Relaxed structures from a DFT study of BuPO3H2 adsorbed on TiN(111), with a full layer of NH in the places of the next N

They can include metastable forms and reference structures, such as a clean host or a free molecule. Learned potentials proposed many of the starting structures, and made any amorphous part.

A slab (C4H30N76O22PTi76), relaxed in r2SCAN+rVV10 with the first 76 atoms held:
209
Lattice="13.0203 0 0 -6.5102 11.2759 0 0 0 34" pbc="T T F"
O 1.713 0.198 5
O 6.853 0.791 5
O 11.992 1.385 5
O 4.112 1.978 5
O 9.251 2.572 5
O 1.371 3.165 5
O 6.51 3.759 5
O -1.371 4.352 5
O 3.769 4.946 5
O 8.909 5.539 5
O 1.028 6.133 5
O 6.168 6.726 5
O -1.713 7.319 5
O 3.426 7.913 5
O -4.454 8.506 5
O 0.685 9.1 5
O 5.825 9.693 5
O -2.056 10.287 5
O 3.084 10.88 5
Ti 3.426 0.396 5.95
Ti 8.566 0.989 5.95
Ti 0.685 1.583 5.95
Ti 5.825 2.176 5.95
Ti 10.964 2.769 5.95
Ti 3.084 3.363 5.95
Ti 8.223 3.957 5.95
Ti 0.343 4.55 5.95
Ti 5.482 5.143 5.95
Ti -2.398 5.737 5.95
Ti 2.741 6.33 5.95
Ti 7.881 6.924 5.95
Ti 0 7.517 5.95
Ti 5.14 8.111 5.95
Ti -2.741 8.704 5.95
Ti 2.398 9.298 5.95
Ti -5.482 9.891 5.95
Ti -0.343 10.485 5.95
Ti 4.797 11.078 5.95
N 0 0 7.17
N 5.14 0.594 7.17
N 10.279 1.187 7.17
N 2.398 1.78 7.17
N 7.538 2.374 7.17
N -0.343 2.967 7.17
N 4.797 3.561 7.17
N 9.937 4.154 7.17
N 2.056 4.748 7.17
N 7.195 5.341 7.17
N -0.685 5.935 7.17
N 4.454 6.528 7.17
N -3.426 7.122 7.17
N 1.713 7.715 7.17
N 6.853 8.309 7.17
N -1.028 8.902 7.17
N 4.112 9.495 7.17
N -3.769 10.089 7.17
N 1.371 10.682 7.17
Ti 1.713 0.198 8.389
Ti 6.853 0.791 8.389
Ti 11.992 1.385 8.389
Ti 4.112 1.978 8.389
Ti 9.251 2.572 8.389
Ti 1.371 3.165 8.389
Ti 6.51 3.759 8.389
Ti -1.371 4.352 8.389
Ti 3.769 4.946 8.389
Ti 8.909 5.539 8.389
Ti 1.028 6.133 8.389
Ti 6.168 6.726 8.389
Ti -1.713 7.319 8.389
Ti 3.426 7.913 8.389
Ti -4.454 8.506 8.389
Ti 0.685 9.1 8.389
Ti 5.825 9.693 8.389
Ti -2.056 10.287 8.389
Ti 3.084 10.88 8.389
N 3.429 0.394 9.607
N 8.568 0.99 9.61
N 0.684 1.583 9.607
N 5.827 2.176 9.608
N 10.965 2.77 9.611
N 3.085 3.365 9.607
N 8.226 3.956 9.61
N 0.343 4.551 9.61
N 5.483 5.145 9.609
N -2.397 5.736 9.611
N 2.742 6.331 9.611
N 7.881 6.925 9.609
N 0.001 7.517 9.611
N 5.139 8.111 9.611
N -2.741 8.705 9.61
N 2.399 9.296 9.611
N -5.482 9.89 9.608
N -0.343 10.486 9.61
N 4.797 11.078 9.609
Ti 5.139 0.598 10.833
Ti 10.28 1.185 10.835
Ti 2.402 1.778 10.816
Ti 7.537 2.373 10.829
Ti -0.344 2.968 10.83
Ti 4.805 3.562 10.827
Ti 9.942 4.151 10.839
Ti 2.059 4.752 10.83
Ti 7.199 5.343 10.831
Ti -0.68 5.931 10.844
Ti 4.457 6.529 10.833
Ti -3.426 7.124 10.825
Ti 1.718 7.712 10.839
Ti 6.853 8.309 10.832
Ti -1.026 8.904 10.824
Ti 4.116 9.499 10.831
Ti -3.77 10.093 10.834
Ti 1.371 10.681 10.831
Ti -6.509 11.273 10.826
N 1.715 0.199 12.045
N 11.989 1.386 12.048
N 4.11 1.978 12.045
N 1.369 3.169 12.033
N 6.511 3.758 12.05
N 3.77 4.951 12.048
N 8.908 5.541 12.047
N -1.716 7.326 12.043
N 0.684 9.104 12.047
N 6.855 0.792 12.051
N 9.259 2.57 12.056
N -1.366 4.345 12.064
N 1.035 6.128 12.063
N 6.166 6.725 12.052
N 3.427 7.906 12.056
N -4.454 8.506 12.05
N 5.825 9.692 12.052
N -2.055 10.288 12.051
N 3.086 10.88 12.052
Ti 0.697 1.574 13.242
Ti 3.091 3.351 13.242
Ti 3.423 0.402 13.292
Ti 8.574 0.993 13.286
Ti 5.829 2.177 13.284
Ti 10.981 2.776 13.32
Ti 8.22 3.955 13.274
Ti 0.338 4.558 13.297
Ti 5.481 5.139 13.285
Ti -2.407 5.74 13.271
Ti 2.732 6.318 13.32
Ti 7.88 6.923 13.284
Ti 0.001 7.528 13.27
Ti 5.135 8.105 13.287
Ti -2.74 8.705 13.286
Ti 2.404 9.305 13.276
Ti -5.484 9.888 13.285
Ti -0.342 10.488 13.285
Ti 4.805 11.079 13.287
N 0.005 0.005 14.347
N 2.393 1.789 14.343
N 4.792 3.558 14.346
N -0.697 5.952 14.334
N 5.14 0.595 14.354
N 10.284 1.185 14.363
N 7.54 2.375 14.354
N -0.336 2.972 14.382
N 9.933 4.159 14.36
N 2.051 4.744 14.382
N 7.198 5.338 14.352
N 4.457 6.524 14.364
N -3.424 7.12 14.355
N 1.711 7.722 14.359
N 6.853 8.307 14.354
N -1.026 8.901 14.355
N 4.112 9.495 14.353
N -3.77 10.09 14.353
N 1.373 10.681 14.353
H 0.024 2.69 15.294
H 2.219 4.312 15.291
H -0.788 6.085 15.335
H 0.036 0.032 15.361
H 5.128 0.604 15.369
H 10.299 1.18 15.378
H 2.344 1.859 15.357
H 7.538 2.376 15.368
H 4.759 3.538 15.36
H 9.824 4.194 15.368
H 7.192 5.334 15.367
H 4.46 6.509 15.378
H -3.421 7.112 15.37
H 1.708 7.835 15.368
H 6.856 8.312 15.368
H -1.017 8.899 15.37
H 4.117 9.498 15.368
H -3.772 10.104 15.368
H 1.374 10.687 15.367
H -1.113 4.011 15.944
H 1.297 5.784 15.93
O -1.074 4.317 16.881
O 0.983 5.847 16.864
O 1.289 3.297 17.033
P 0.43 4.448 17.39
C 0.222 4.751 19.138
H -0.439 5.614 19.263
H 2.052 5.847 19.44
H -0.301 3.88 19.543
H 2.213 4.114 19.648
C 1.555 4.964 19.854
C 1.388 5.13 21.36
H 0.716 5.972 21.558
H 3.213 6.25 21.699
H 0.893 4.242 21.766
H 3.392 4.509 21.903
C 2.716 5.35 22.07
H 2.583 5.463 23.146

A slab (C4H30N76O22PTi76), relaxed in r2SCAN+rVV10 with the first 76 atoms held:
209
Lattice="13.0203 0 0 -6.5102 11.2759 0 0 0 34" pbc="T T F"
O 1.713 0.198 5
O 6.853 0.791 5
O 11.992 1.385 5
O 4.112 1.978 5
O 9.251 2.572 5
O 1.371 3.165 5
O 6.51 3.759 5
O -1.371 4.352 5
O 3.769 4.946 5
O 8.909 5.539 5
O 1.028 6.133 5
O 6.168 6.726 5
O -1.713 7.319 5
O 3.426 7.913 5
O -4.454 8.506 5
O 0.685 9.1 5
O 5.825 9.693 5
O -2.056 10.287 5
O 3.084 10.88 5
Ti 3.426 0.396 5.95
Ti 8.566 0.989 5.95
Ti 0.685 1.583 5.95
Ti 5.825 2.176 5.95
Ti 10.964 2.769 5.95
Ti 3.084 3.363 5.95
Ti 8.223 3.957 5.95
Ti 0.343 4.55 5.95
Ti 5.482 5.143 5.95
Ti -2.398 5.737 5.95
Ti 2.741 6.33 5.95
Ti 7.881 6.924 5.95
Ti 0 7.517 5.95
Ti 5.14 8.111 5.95
Ti -2.741 8.704 5.95
Ti 2.398 9.298 5.95
Ti -5.482 9.891 5.95
Ti -0.343 10.485 5.95
Ti 4.797 11.078 5.95
N 0 0 7.17
N 5.14 0.594 7.17
N 10.279 1.187 7.17
N 2.398 1.78 7.17
N 7.538 2.374 7.17
N -0.343 2.967 7.17
N 4.797 3.561 7.17
N 9.937 4.154 7.17
N 2.056 4.748 7.17
N 7.195 5.341 7.17
N -0.685 5.935 7.17
N 4.454 6.528 7.17
N -3.426 7.122 7.17
N 1.713 7.715 7.17
N 6.853 8.309 7.17
N -1.028 8.902 7.17
N 4.112 9.495 7.17
N -3.769 10.089 7.17
N 1.371 10.682 7.17
Ti 1.713 0.198 8.389
Ti 6.853 0.791 8.389
Ti 11.992 1.385 8.389
Ti 4.112 1.978 8.389
Ti 9.251 2.572 8.389
Ti 1.371 3.165 8.389
Ti 6.51 3.759 8.389
Ti -1.371 4.352 8.389
Ti 3.769 4.946 8.389
Ti 8.909 5.539 8.389
Ti 1.028 6.133 8.389
Ti 6.168 6.726 8.389
Ti -1.713 7.319 8.389
Ti 3.426 7.913 8.389
Ti -4.454 8.506 8.389
Ti 0.685 9.1 8.389
Ti 5.825 9.693 8.389
Ti -2.056 10.287 8.389
Ti 3.084 10.88 8.389
N 3.429 0.394 9.607
N 8.567 0.99 9.61
N 0.684 1.582 9.608
N 5.827 2.175 9.608
N 10.965 2.77 9.611
N 3.085 3.365 9.608
N 8.225 3.956 9.61
N 0.343 4.551 9.61
N 5.483 5.145 9.609
N -2.397 5.736 9.611
N 2.742 6.331 9.611
N 7.881 6.925 9.609
N 0.002 7.517 9.611
N 5.14 8.11 9.611
N -2.74 8.705 9.61
N 2.399 9.297 9.611
N -5.481 9.89 9.608
N -0.343 10.486 9.61
N 4.797 11.078 9.61
Ti 5.138 0.598 10.834
Ti 10.279 1.186 10.834
Ti 2.402 1.776 10.817
Ti 7.539 2.373 10.831
Ti -0.342 2.968 10.831
Ti 4.804 3.562 10.826
Ti 9.94 4.152 10.836
Ti 2.058 4.752 10.83
Ti 7.198 5.343 10.831
Ti -0.679 5.933 10.841
Ti 4.457 6.528 10.834
Ti -3.426 7.125 10.826
Ti 1.718 7.713 10.84
Ti 6.853 8.31 10.833
Ti -1.025 8.902 10.826
Ti 4.116 9.498 10.83
Ti -3.768 10.091 10.833
Ti 1.371 10.68 10.831
Ti -6.509 11.274 10.827
N 1.717 0.197 12.046
N 11.991 1.386 12.049
N 4.11 1.978 12.044
N 1.368 3.168 12.034
N 6.51 3.759 12.05
N 3.77 4.951 12.047
N 8.908 5.542 12.046
N -1.715 7.325 12.045
N 0.685 9.104 12.049
N 6.855 0.792 12.051
N 9.256 2.571 12.055
N -1.366 4.347 12.06
N 1.035 6.127 12.064
N 6.166 6.725 12.053
N 3.427 7.907 12.056
N -4.454 8.506 12.05
N 5.826 9.692 12.052
N -2.055 10.288 12.051
N 3.086 10.88 12.051
Ti 3.09 3.351 13.236
Ti 3.423 0.402 13.293
Ti 8.571 0.993 13.285
Ti 0.697 1.576 13.258
Ti 5.826 2.178 13.283
Ti 10.977 2.776 13.311
Ti 8.219 3.954 13.274
Ti 0.337 4.555 13.302
Ti 5.48 5.138 13.287
Ti -2.403 5.742 13.271
Ti 2.734 6.321 13.318
Ti 7.881 6.922 13.284
Ti 0.003 7.529 13.27
Ti 5.136 8.105 13.286
Ti -2.738 8.706 13.285
Ti 2.403 9.305 13.279
Ti -5.482 9.887 13.283
Ti -0.341 10.489 13.286
Ti 4.805 11.076 13.283
N 0.004 0.002 14.349
N 2.397 1.788 14.344
N 4.79 3.558 14.347
N 9.932 4.16 14.35
N -0.697 5.946 14.343
N 5.141 0.596 14.355
N 10.285 1.185 14.356
N 7.54 2.374 14.355
N -0.328 2.962 14.356
N 2.047 4.75 14.388
N 7.198 5.338 14.354
N 4.456 6.524 14.364
N -3.424 7.119 14.355
N 1.711 7.723 14.359
N 6.854 8.307 14.354
N -1.026 8.902 14.356
N 4.112 9.496 14.355
N -3.769 10.089 14.354
N 1.374 10.683 14.355
H -0.138 2.83 15.343
H 2.266 4.288 15.272
H -0.746 6.077 15.346
H 0.038 0.019 15.363
H 5.127 0.604 15.37
H 10.293 1.142 15.369
H 2.35 1.872 15.357
H 7.525 2.373 15.37
H 4.752 3.532 15.361
H 9.856 4.22 15.358
H 7.189 5.334 15.368
H 4.456 6.509 15.379
H -3.426 7.13 15.37
H 1.712 7.807 15.37
H 6.855 8.312 15.368
H -1.015 8.903 15.371
H 4.116 9.488 15.37
H -3.771 10.106 15.368
H 1.378 10.684 15.37
H 1.292 5.686 15.903
H -1.289 4.294 16.434
H 9.801 2.711 16.762
O 1.043 5.815 16.857
O 1.607 3.318 17.097
H -0.872 1.997 17.313
H 10.236 0.341 17.48
C -1.008 4.136 17.481
P 0.76 4.43 17.575
C 10.108 2.485 17.79
C -1.413 2.728 17.923
H 8.644 0.89 18.009
C 9.717 1.053 18.13
H -1.51 4.906 18.077
H 9.565 3.184 18.436
H -1.099 2.555 18.958
O 0.953 4.785 19.12
H 9.98 0.805 19.161
H 1.867 4.654 19.397

A slab (C4H30N76O22PTi76), relaxed in r2SCAN+rVV10 with the first 76 atoms held:
209
Lattice="13.0203 0 0 -6.5102 11.2759 0 0 0 34" pbc="T T F"
O 1.713 0.198 5
O 6.853 0.791 5
O 11.992 1.385 5
O 4.112 1.978 5
O 9.251 2.572 5
O 1.371 3.165 5
O 6.51 3.759 5
O -1.371 4.352 5
O 3.769 4.946 5
O 8.909 5.539 5
O 1.028 6.133 5
O 6.168 6.726 5
O -1.713 7.319 5
O 3.426 7.913 5
O -4.454 8.506 5
O 0.685 9.1 5
O 5.825 9.693 5
O -2.056 10.287 5
O 3.084 10.88 5
Ti 3.426 0.396 5.95
Ti 8.566 0.989 5.95
Ti 0.685 1.583 5.95
Ti 5.825 2.176 5.95
Ti 10.964 2.769 5.95
Ti 3.084 3.363 5.95
Ti 8.223 3.957 5.95
Ti 0.343 4.55 5.95
Ti 5.482 5.143 5.95
Ti -2.398 5.737 5.95
Ti 2.741 6.33 5.95
Ti 7.881 6.924 5.95
Ti 0 7.517 5.95
Ti 5.14 8.111 5.95
Ti -2.741 8.704 5.95
Ti 2.398 9.298 5.95
Ti -5.482 9.891 5.95
Ti -0.343 10.485 5.95
Ti 4.797 11.078 5.95
N 0 0 7.17
N 5.14 0.594 7.17
N 10.279 1.187 7.17
N 2.398 1.78 7.17
N 7.538 2.374 7.17
N -0.343 2.967 7.17
N 4.797 3.561 7.17
N 9.937 4.154 7.17
N 2.056 4.748 7.17
N 7.195 5.341 7.17
N -0.685 5.935 7.17
N 4.454 6.528 7.17
N -3.426 7.122 7.17
N 1.713 7.715 7.17
N 6.853 8.309 7.17
N -1.028 8.902 7.17
N 4.112 9.495 7.17
N -3.769 10.089 7.17
N 1.371 10.682 7.17
Ti 1.713 0.198 8.389
Ti 6.853 0.791 8.389
Ti 11.992 1.385 8.389
Ti 4.112 1.978 8.389
Ti 9.251 2.572 8.389
Ti 1.371 3.165 8.389
Ti 6.51 3.759 8.389
Ti -1.371 4.352 8.389
Ti 3.769 4.946 8.389
Ti 8.909 5.539 8.389
Ti 1.028 6.133 8.389
Ti 6.168 6.726 8.389
Ti -1.713 7.319 8.389
Ti 3.426 7.913 8.389
Ti -4.454 8.506 8.389
Ti 0.685 9.1 8.389
Ti 5.825 9.693 8.389
Ti -2.056 10.287 8.389
Ti 3.084 10.88 8.389
N 3.427 0.397 9.61
N 8.566 0.988 9.61
N 0.685 1.584 9.611
N 5.826 2.176 9.61
N 10.966 2.769 9.609
N 3.083 3.364 9.61
N 8.223 3.956 9.608
N 0.344 4.55 9.611
N 5.485 5.143 9.61
N -2.397 5.736 9.608
N 2.741 6.33 9.61
N 7.88 6.924 9.607
N 0.001 7.518 9.61
N 5.141 8.111 9.61
N -2.74 8.706 9.608
N 2.398 9.297 9.611
N -5.482 9.892 9.608
N -0.342 10.485 9.611
N 4.799 11.079 9.61
Ti 0.004 0.001 10.833
Ti 5.142 0.597 10.834
Ti 10.283 1.187 10.83
Ti 2.401 1.777 10.829
Ti 7.54 2.376 10.83
Ti -0.342 2.968 10.835
Ti 4.797 3.563 10.83
Ti 9.937 4.15 10.827
Ti 2.053 4.747 10.839
Ti 7.203 5.342 10.835
Ti -0.681 5.932 10.83
Ti 4.458 6.528 10.824
Ti -3.428 7.123 10.818
Ti 1.71 7.713 10.842
Ti 6.857 8.309 10.833
Ti -1.025 8.903 10.831
Ti 4.117 9.496 10.825
Ti -3.768 10.091 10.827
Ti 1.37 10.681 10.838
N 4.112 1.977 12.05
N 9.252 2.573 12.05
N -1.365 4.35 12.049
N 3.774 4.945 12.047
N 8.911 5.541 12.046
N -1.709 7.321 12.036
N 3.434 7.913 12.044
N -4.455 8.505 12.047
N -2.052 10.287 12.049
N 3.088 10.88 12.046
N 1.712 0.199 12.051
N 6.85 0.788 12.055
N 11.993 1.387 12.053
N 1.365 3.169 12.056
N 6.511 3.756 12.051
N 1.02 6.129 12.063
N 6.17 6.725 12.051
N 0.681 9.1 12.061
N 5.826 9.694 12.05
Ti -2.41 5.738 13.238
Ti 3.421 0.391 13.28
Ti 8.567 0.996 13.272
Ti 0.683 1.591 13.287
Ti 5.827 2.17 13.286
Ti 10.963 2.775 13.287
Ti 3.089 3.356 13.277
Ti 8.225 3.956 13.284
Ti 0.339 4.564 13.319
Ti 5.486 5.141 13.284
Ti 2.752 6.322 13.266
Ti 7.889 6.925 13.293
Ti 0.01 7.523 13.299
Ti 5.142 8.108 13.284
Ti -2.749 8.699 13.261
Ti 2.407 9.301 13.275
Ti -5.484 9.894 13.285
Ti -0.344 10.47 13.314
Ti 4.796 11.08 13.284
N 9.939 4.161 14.348
N -3.416 7.119 14.347
N 1.733 7.719 14.338
N -3.769 10.085 14.348
N 1.38 10.684 14.346
N -0.001 0 14.354
N 5.136 0.591 14.358
N 10.277 1.187 14.354
N 2.4 1.78 14.353
N 7.54 2.372 14.355
N -0.346 2.967 14.365
N 4.797 3.558 14.354
N 2.067 4.746 14.356
N 7.198 5.339 14.355
N -0.677 5.943 14.394
N 4.454 6.526 14.354
N 6.854 8.309 14.355
N -1.038 8.895 14.361
N 4.11 9.495 14.357
H -1.189 6.015 15.274
H 1.885 7.668 15.338
H 5.077 0.6 15.371
H 10.278 1.194 15.369
H 2.402 1.779 15.368
H 7.55 2.38 15.37
H -0.352 2.977 15.379
H 4.802 3.559 15.368
H 9.939 4.201 15.362
H 2.15 4.706 15.366
H 7.215 5.347 15.369
H 4.455 6.515 15.369
H -3.328 7.132 15.36
H 6.875 8.303 15.369
H -1.234 8.781 15.352
H 4.132 9.488 15.371
H -3.752 10.048 15.362
H 1.468 10.74 15.353
H -6.501 11.274 15.368
H 0.501 6.056 15.877
H 0.668 9.043 16.368
H 6.658 0.241 16.743
O 0.777 6.19 16.825
O -1.573 7.189 17.136
C 0.634 8.825 17.443
H 2.489 10.911 17.381
P -0.162 7.226 17.571
C 6.901 0.063 17.797
H 8.673 1.317 17.779
H 1.667 8.714 17.786
C 8.393 0.288 18.015
H -1.169 9.869 17.978
C -0.098 9.944 18.189
H 6.335 0.804 18.371
H 8.674 0.093 19.053
O 0.062 6.863 19.111
H 0.02 9.796 19.267
H -0.578 6.209 19.413

A slab (C4H30N76O22PTi76), relaxed in r2SCAN+rVV10 with the first 76 atoms held:
209
Lattice="13.0203 0 0 -6.5102 11.2759 0 0 0 34" pbc="T T F"
O 1.713 0.198 5
O 6.853 0.791 5
O 11.992 1.385 5
O 4.112 1.978 5
O 9.251 2.572 5
O 1.371 3.165 5
O 6.51 3.759 5
O -1.371 4.352 5
O 3.769 4.946 5
O 8.909 5.539 5
O 1.028 6.133 5
O 6.168 6.726 5
O -1.713 7.319 5
O 3.426 7.913 5
O -4.454 8.506 5
O 0.685 9.1 5
O 5.825 9.693 5
O -2.056 10.287 5
O 3.084 10.88 5
Ti 3.426 0.396 5.95
Ti 8.566 0.989 5.95
Ti 0.685 1.583 5.95
Ti 5.825 2.176 5.95
Ti 10.964 2.769 5.95
Ti 3.084 3.363 5.95
Ti 8.223 3.957 5.95
Ti 0.343 4.55 5.95
Ti 5.482 5.143 5.95
Ti -2.398 5.737 5.95
Ti 2.741 6.33 5.95
Ti 7.881 6.924 5.95
Ti 0 7.517 5.95
Ti 5.14 8.111 5.95
Ti -2.741 8.704 5.95
Ti 2.398 9.298 5.95
Ti -5.482 9.891 5.95
Ti -0.343 10.485 5.95
Ti 4.797 11.078 5.95
N 0 0 7.17
N 5.14 0.594 7.17
N 10.279 1.187 7.17
N 2.398 1.78 7.17
N 7.538 2.374 7.17
N -0.343 2.967 7.17
N 4.797 3.561 7.17
N 9.937 4.154 7.17
N 2.056 4.748 7.17
N 7.195 5.341 7.17
N -0.685 5.935 7.17
N 4.454 6.528 7.17
N -3.426 7.122 7.17
N 1.713 7.715 7.17
N 6.853 8.309 7.17
N -1.028 8.902 7.17
N 4.112 9.495 7.17
N -3.769 10.089 7.17
N 1.371 10.682 7.17
Ti 1.713 0.198 8.389
Ti 6.853 0.791 8.389
Ti 11.992 1.385 8.389
Ti 4.112 1.978 8.389
Ti 9.251 2.572 8.389
Ti 1.371 3.165 8.389
Ti 6.51 3.759 8.389
Ti -1.371 4.352 8.389
Ti 3.769 4.946 8.389
Ti 8.909 5.539 8.389
Ti 1.028 6.133 8.389
Ti 6.168 6.726 8.389
Ti -1.713 7.319 8.389
Ti 3.426 7.913 8.389
Ti -4.454 8.506 8.389
Ti 0.685 9.1 8.389
Ti 5.825 9.693 8.389
Ti -2.056 10.287 8.389
Ti 3.084 10.88 8.389
N 3.427 0.396 9.61
N 8.567 0.989 9.609
N 0.686 1.582 9.61
N 5.826 2.177 9.608
N 10.966 2.767 9.607
N 3.085 3.364 9.609
N 8.223 3.956 9.607
N 0.344 4.55 9.609
N 5.483 5.144 9.61
N -2.397 5.738 9.607
N 2.741 6.331 9.61
N 7.881 6.925 9.608
N 0.001 7.519 9.611
N 5.14 8.111 9.61
N -2.74 8.706 9.61
N 2.398 9.296 9.612
N -5.48 9.891 9.611
N -0.342 10.483 9.611
N 4.798 11.078 9.61
Ti 5.143 0.597 10.828
Ti 10.282 1.186 10.834
Ti 2.398 1.783 10.832
Ti 7.538 2.373 10.833
Ti -0.343 2.966 10.826
Ti 4.796 3.561 10.831
Ti 9.937 4.148 10.817
Ti 2.056 4.749 10.837
Ti 7.198 5.34 10.827
Ti -0.68 5.938 10.83
Ti 4.457 6.528 10.83
Ti -3.424 7.127 10.831
Ti 1.714 7.714 10.838
Ti 6.855 8.31 10.835
Ti -1.026 8.899 10.838
Ti 4.113 9.497 10.833
Ti -3.765 10.089 10.835
Ti 1.375 10.686 10.829
Ti -6.506 11.274 10.83
N 6.855 0.791 12.049
N 4.115 1.98 12.05
N 1.371 3.164 12.049
N 6.513 3.76 12.05
N -1.369 4.346 12.035
N 8.905 5.536 12.035
N 6.167 6.725 12.049
N 1.712 0.199 12.05
N 11.994 1.386 12.052
N 9.254 2.574 12.051
N 3.772 4.946 12.051
N 1.026 6.135 12.058
N -1.709 7.325 12.054
N 3.427 7.913 12.051
N -4.451 8.508 12.056
N 0.683 9.09 12.056
N 5.824 9.697 12.052
N -2.057 10.284 12.051
N 3.083 10.88 12.053
Ti -2.403 5.74 13.226
Ti 3.431 0.401 13.275
Ti 8.568 0.989 13.284
Ti 0.685 1.589 13.285
Ti 5.831 2.179 13.284
Ti 10.963 2.781 13.292
Ti 3.093 3.364 13.287
Ti 8.235 3.96 13.287
Ti 0.358 4.548 13.268
Ti 5.489 5.147 13.283
Ti 2.743 6.329 13.283
Ti 7.876 6.928 13.279
Ti -0.007 7.496 13.321
Ti 5.133 8.112 13.283
Ti -2.747 8.695 13.31
Ti 2.394 9.298 13.284
Ti -5.483 9.894 13.286
Ti -0.343 10.486 13.269
Ti 4.798 11.079 13.286
N 5.142 0.592 14.35
N 9.945 4.166 14.347
N -3.433 7.11 14.34
N 6.848 8.308 14.346
N 0.002 0.002 14.359
N 10.281 1.188 14.353
N 2.402 1.78 14.353
N 7.54 2.375 14.353
N -0.344 2.978 14.358
N 4.803 3.561 14.356
N 2.064 4.743 14.351
N 7.204 5.345 14.356
N -0.687 5.929 14.38
N 4.456 6.53 14.356
N 1.715 7.717 14.366
N -1.029 8.908 14.363
N 4.11 9.495 14.355
N -3.767 10.096 14.356
N 1.368 10.682 14.352
H -0.967 5.519 15.269
H -3.419 6.867 15.325
H -0.007 0.011 15.374
H 5.154 0.602 15.364
H 10.282 1.212 15.367
H 2.403 1.785 15.368
H 7.562 2.389 15.367
H -0.356 2.977 15.373
H 4.808 3.564 15.37
H 9.984 4.272 15.358
H 2.033 4.753 15.365
H 7.223 5.325 15.371
H 4.456 6.519 15.371
H 1.783 7.735 15.379
H 6.849 8.284 15.359
H -0.958 9.032 15.366
H 4.118 9.494 15.37
H -3.766 10.185 15.366
H 1.371 10.683 15.367
H -0.352 7.071 15.988
H -2.828 8.628 16.508
H -5.163 9.55 16.81
O -0.389 7.317 16.948
O -2.289 5.592 17.087
H 8.353 7.117 17.222
H 5.966 7.981 17.357
C -2.873 8.259 17.539
P -1.752 6.861 17.618
C -5.251 9.104 17.808
C -4.316 7.903 17.9
H 5.658 9.603 17.981
C 6.315 8.735 18.07
H -2.477 9.046 18.188
H -4.928 9.873 18.518
H 8.662 7.479 18.909
H 6.187 8.319 19.072
O -1.384 6.818 19.173
H -1.06 5.948 19.43
